Relaxed surfaces of TeAl6O12 (C2/m)

Miller indices refer to the conventional cell with roughly a = 13.4 Å, b = 8.7 Å, c = 9.9 Å, beta = 112.4°. A slab's termination, or an adsorbate's site, needn't be the most stable one. Unless it was free, the lattice is the bulk crystal's, which may come from another functional.

A (001) slab (36 Al, 72 O and 6 Te atoms), relaxed in r2SCAN with the first 62 atoms held:
114
Lattice="8.0501 0 0 -3.3095 7.3383 0 0 0 33.0835" pbc="T T F"
O -1.642 4.494 11.361
O -0.031 6.988 11.361
O -0.545 2.08 11.733
O 1.085 4.499 11.725
O 2.621 6.98 11.733
O 2.214 2.017 12.249
O 3.812 4.491 12.249
O -2.681 6.932 12.231
Al 2.27 0.129 12.798
Al 5.556 5.216 12.798
Te 3.87 2.7 12.897
Al -0.938 2.404 13.425
Al 2.163 7.204 13.425
Al 0.592 4.818 13.45
O 4.027 0.899 13.596
O 5.577 3.297 13.596
O -0.869 5.762 13.554
O 6.759 0.834 14.199
O 0.34 3.254 14.218
O 1.914 5.691 14.218
O 1.444 0.791 14.495
O 3.024 3.247 14.52
O 4.614 5.697 14.495
Te 0 0 15.449
Al 1.583 2.45 15.449
Al 3.158 4.888 15.449
O 0.127 1.642 16.403
O 1.716 4.092 16.378
O 3.296 6.548 16.403
O 2.827 1.648 16.681
O 4.401 4.084 16.681
O -2.019 6.505 16.7
O 5.609 1.577 17.345
O -0.836 4.041 17.303
O 0.713 6.439 17.303
Al 4.149 2.52 17.448
Al 2.577 0.134 17.474
Al 5.678 4.934 17.474
Te 0.87 4.638 18.002
Al -0.815 2.122 18.1
Al 2.471 7.209 18.1
O 0.929 2.847 18.649
O 2.527 5.321 18.649
O 7.421 0.406 18.667
O 2.12 0.358 19.165
O 3.655 2.839 19.173
O 5.286 5.259 19.165
O 4.772 0.35 19.537
O 6.383 2.844 19.537
O -0.06 5.239 19.565
Al 2.028 2.11 20.003
Al 3.651 4.622 20.003
Al -2.94 7.1 20.02
Al 5.054 1.935 20.429
Al -1.537 4.413 20.446
Al 0.086 6.925 20.446
O 0.652 1.346 20.911
O 2.174 3.796 20.884
O 3.782 6.19 20.911
O 3.304 1.339 21.284
O 4.878 3.776 21.284
O -1.541 6.196 21.276
O 0.659 4.775 7.112
O -0.954 2.325 7.167
O 2.229 7.253 7.167
O 1.842 2.263 7.737
O 3.435 4.729 7.737
Al 6.814 0.799 7.826
Al 0.215 3.326 7.805
Al 1.797 5.775 7.805
O -3.033 7.16 7.804
Te 3.443 2.976 8.532
Al 1.761 0.446 8.66
Al 5.058 5.549 8.66
O 3.595 1.12 9.015
O 5.197 3.601 9.015
O -1.283 6.029 9.055
O -0.11 3.552 9.619
O 1.457 5.979 9.619
O 6.325 1.114 9.654
O 0.983 1.141 10.06
O 2.583 3.532 10.071
O 4.104 5.973 10.06
Al 4.697 0.385 10.424
Al 6.32 2.898 10.424
Al -0.272 5.376 10.43
Al 7.651 0.258 10.906
Al 1.062 2.731 10.915
Al 2.688 5.248 10.915
O 4.791 2.105 11.307
O 6.041 1.298 21.802
O -0.426 3.711 21.799
O 1.182 6.201 21.799
Al -0.353 1.83 22.358
Al 2.927 6.908 22.358
Te 1.236 4.402 22.455
Al 2.839 1.578 22.96
Al 4.47 4.102 22.96
Al -2.05 6.525 22.989
O 7.862 0.121 23.093
O 1.407 2.588 23.13
O 2.96 4.992 23.13
O 2.567 0.08 23.778
O 4.131 2.531 23.77
O 5.723 4.966 23.778
O -1.102 2.461 24.086
O 0.442 4.915 24.09
O 2.044 7.331 24.086
Te 5.422 1.698 24.99
Al -1.169 4.298 25.046
Al 0.342 6.637 25.046
O -0.679 5.639 26.029
O 4.182 0.805 26.058
O 5.726 3.195 26.058

A (201) slab (54 Al, 108 O and 9 Te atoms), relaxed in r2SCAN:
171
Lattice="8.7363 0 0 -4.3682 13.7475 0 0 0 29.2218" pbc="T T F"
O 0 0.663 7.127
O 2.921 0.777 7.136
O 5.815 0.777 7.136
Al 1.46 0.715 7.926
Al 7.276 0.715 7.926
Al 4.368 0.679 7.98
O 2.856 6.995 8.08
O 5.88 6.995 8.08
O 0 7.679 8.426
O 4.368 4.671 8.598
O -1.454 4.708 8.652
O 1.454 4.708 8.652
Al 2.872 3.548 8.938
Al 5.864 3.548 8.938
O 1.426 2.289 8.969
O 4.368 2.33 8.974
O 7.31 2.289 8.969
Al 0 3.634 8.975
Te 4.368 6.589 9.058
Al -1.45 6.525 9.222
Al 1.45 6.525 9.222
O -2.895 13.054 9.195
O 0 13.121 9.211
O 2.895 13.054 9.195
O -1.416 10.474 9.602
O 1.416 10.474 9.602
O 4.368 8.438 9.782
Te 0 9.149 9.791
O 4.368 10.785 9.932
O -1.599 8.146 10.244
O 1.599 8.146 10.244
Al -2.91 9.503 10.161
Al 2.91 9.503 10.161
O 0 6.037 10.355
O 3.007 6.106 10.426
O 5.729 6.106 10.426
Te 4.368 12.686 10.386
Al -1.343 12.915 10.431
Al 1.343 12.915 10.431
O 0 0.844 10.842
O 2.891 0.915 10.82
O 5.846 0.915 10.82
O 2.876 3.42 10.807
O 5.86 3.42 10.807
Al 1.481 2.01 10.901
Al 7.255 2.01 10.901
O 0 3.354 10.856
Al 4.368 1.964 10.957
O -2.88 12.388 11.598
O 0 12.381 11.582
O 2.88 12.388 11.598
Al 2.873 4.936 11.709
Al 5.863 4.936 11.709
Al 0 4.964 11.714
O 0 9.482 11.857
O -2.951 9.543 11.963
O 2.951 9.543 11.963
O -1.452 5.102 12.687
O 1.452 5.102 12.687
O 4.368 5.115 12.656
O 1.468 2.094 12.794
O 4.368 2.118 12.752
O 7.268 2.094 12.794
Al -1.463 9.61 12.836
Al 1.463 9.61 12.836
Al 4.368 9.62 12.984
Al 0 12.525 13.403
Al -2.87 12.468 13.526
Al 2.87 12.468 13.526
O -1.468 13.631 13.632
O 1.468 13.631 13.632
O 4.368 13.667 13.592
O -1.446 11.15 13.695
O 1.446 11.15 13.695
O 4.368 11.246 13.691
Al 3.027 1.69 13.903
Al 5.709 1.69 13.903
Te 0 1.796 13.971
O -1.429 8.246 13.988
O 1.429 8.246 13.988
O 4.368 8.261 14.049
O 2.917 3.64 14.439
O 5.82 3.64 14.439
O 0 3.657 14.45
Al -1.453 4.864 14.611
Al 1.453 4.864 14.611
Te 4.368 4.864 14.611
O 0 6.07 14.772
O 2.917 6.087 14.783
O 5.82 6.087 14.783
O 1.429 1.482 15.234
O 4.368 1.466 15.173
O 7.307 1.482 15.234
Te 0 7.931 15.251
Al 3.027 8.038 15.319
Al 5.709 8.038 15.319
O 0 12.229 15.531
O -2.922 12.325 15.527
O 2.922 12.325 15.527
O -2.9 9.844 15.59
O 0 9.808 15.63
O 2.9 9.844 15.59
Al -1.498 11.007 15.696
Al 1.498 11.007 15.696
Al 4.368 10.95 15.818
Al 4.368 0.108 16.238
Al 1.463 0.118 16.386
Al 7.273 0.118 16.386
O -1.468 7.633 16.428
O 1.468 7.633 16.428
O -1.452 4.625 16.534
O 1.452 4.625 16.534
O 4.368 7.609 16.47
O 4.368 4.613 16.566
O 2.951 0.185 17.259
O 5.786 0.185 17.259
O 0 0.246 17.365
Al 0 4.763 17.508
Al 2.873 4.792 17.513
Al 5.863 4.792 17.513
O -1.488 11.087 17.624
O 1.488 11.087 17.624
O 4.368 11.094 17.639
Al -1.481 7.717 18.321
Al 1.481 7.717 18.321
Al 4.368 7.763 18.264
O 2.876 6.308 18.414
O 5.86 6.308 18.414
O 0 6.373 18.366
O 2.891 8.812 18.402
O 5.846 8.812 18.402
O 0 8.884 18.38
O 3.007 3.621 18.796
O 5.729 3.621 18.796
Al -3.026 10.56 18.791
Al 3.026 10.56 18.791
Te 0 10.789 18.836
O 0 3.691 18.867
O 1.599 1.581 18.978
O 7.137 1.581 18.978
Al 2.91 0.225 19.061
Al 5.826 0.225 19.061
O 0 12.69 19.29
Te 0 0.579 19.431
O 4.368 1.289 19.44
O -2.952 13.001 19.62
O 2.952 13.001 19.62
Al 1.45 3.203 20
Al 7.286 3.203 20
O -1.473 10.421 20.027
O 1.473 10.421 20.027
O 4.368 10.354 20.011
Te 4.368 3.138 20.164
Al 0 6.093 20.246
O 4.368 7.397 20.247
Al 2.872 6.179 20.284
Al 5.864 6.179 20.284
O -1.426 7.439 20.253
O 1.426 7.439 20.253
O -1.454 5.019 20.569
O 1.454 5.019 20.569
O 4.368 5.057 20.624
O 0 2.048 20.796
O 2.856 2.733 21.142
O 5.88 2.733 21.142
Al 4.368 9.048 21.242
Al -1.46 9.012 21.296
Al 1.46 9.012 21.296
O 2.921 8.951 22.085
O 5.815 8.951 22.085
O 0 9.065 22.095

A (100) slab (36 Al, 72 O and 6 Te atoms), relaxed in r2SCAN with the first 51 atoms held:
114
Lattice="8.7363 0 0 0 10.0493 0 0 0 27.8532" pbc="T T F"
O 1.451 7.012 11.343
O 7.285 7.012 11.343
O 4.368 6.986 11.395
Al 1.511 8.776 11.389
Al 4.368 8.808 11.373
Al 7.225 8.776 11.389
O 0 2.705 11.836
O 2.941 2.662 11.833
O 5.796 2.662 11.833
Al 2.873 5.896 12.059
Al 5.863 5.896 12.059
Al 0 5.842 12.167
O 0 9.339 12.158
O 2.918 9.34 12.217
O 5.818 9.34 12.217
O 1.485 4.801 12.481
O 4.368 4.811 12.538
O 7.252 4.801 12.481
Te 4.368 2.981 13.104
Al 1.34 3.091 13.087
Al 7.396 3.091 13.087
O 4.368 1.125 13.556
O 1.448 1.151 13.559
O 7.288 1.151 13.559
O 0 6.758 13.718
O 2.896 6.77 13.739
O 5.841 6.77 13.739
Te 0 0 14.007
Al 2.917 0 14.007
Al 5.82 0 14.007
O 0 3.291 14.297
O 2.896 3.279 14.276
O 5.841 3.279 14.276
O 1.448 8.899 14.456
O 4.368 8.924 14.458
O 7.288 8.899 14.456
Al 1.34 6.959 14.928
Al 7.396 6.959 14.928
Te 4.368 7.068 14.91
O 1.485 5.248 15.533
O 4.368 5.238 15.476
O 7.252 5.248 15.533
O 2.918 0.71 15.797
O 5.818 0.71 15.797
Al 0 4.207 15.847
O 0 0.71 15.857
Al 2.873 4.154 15.955
Al 5.863 4.154 15.955
O 0 7.344 16.179
O 2.941 7.387 16.182
O 5.796 7.387 16.182
O 2.959 2.351 6.745
O 5.777 2.351 6.745
O 0 2.846 7.012
O 1.513 8.892 7.219
O 7.223 8.892 7.219
O 4.368 9.542 7.231
Te 4.368 1.457 7.63
Al 1.398 2.059 7.717
Al 7.338 2.059 7.717
O 0 0.853 8.275
Te 0 9.018 8.269
Al 2.919 9.036 8.435
Al 5.817 9.036 8.435
O 2.825 0.872 8.673
O 5.911 0.872 8.673
O 0 7.077 8.761
O 2.902 7.12 8.781
O 5.834 7.12 8.781
O 1.452 3.007 9.339
O 4.368 2.983 9.271
O 7.284 3.007 9.339
Al 1.483 6.322 9.58
Al 7.254 6.322 9.58
Al 4.368 6.426 9.568
O 4.368 9.018 9.687
O 1.396 9.123 9.717
O 7.341 9.123 9.717
Al 2.918 3.359 10.149
Al 5.818 3.359 10.149
Al 0 3.392 10.213
O 0 5.203 10.199
O 2.935 5.17 10.233
O 5.801 5.17 10.233
Al 1.502 1.234 16.621
Al 7.235 1.234 16.621
Al 4.368 1.183 16.67
O 1.472 3.009 16.718
O 4.368 3.031 16.668
O 7.265 3.009 16.718
O 2.94 4.906 17.778
O 5.797 4.906 17.778
O 0 4.869 17.853
Al 0 6.798 17.854
Al 2.916 6.791 17.926
Al 5.821 6.791 17.926
O 1.385 0.707 18.295
O 7.351 0.707 18.295
O 4.368 0.854 18.376
Al 4.368 3.769 18.413
Al 1.497 3.857 18.386
Al 7.239 3.857 18.386
O 1.448 7.152 18.651
O 4.368 7.162 18.676
O 7.288 7.152 18.651
O 0 2.949 19.229
O 2.874 2.983 19.214
O 5.863 2.983 19.214
Te 0 1.079 19.619
Al 3.056 1.252 19.77
Al 5.68 1.252 19.77
O 1.46 0.937 20.741
O 7.276 0.937 20.741
O 4.368 1.082 20.858
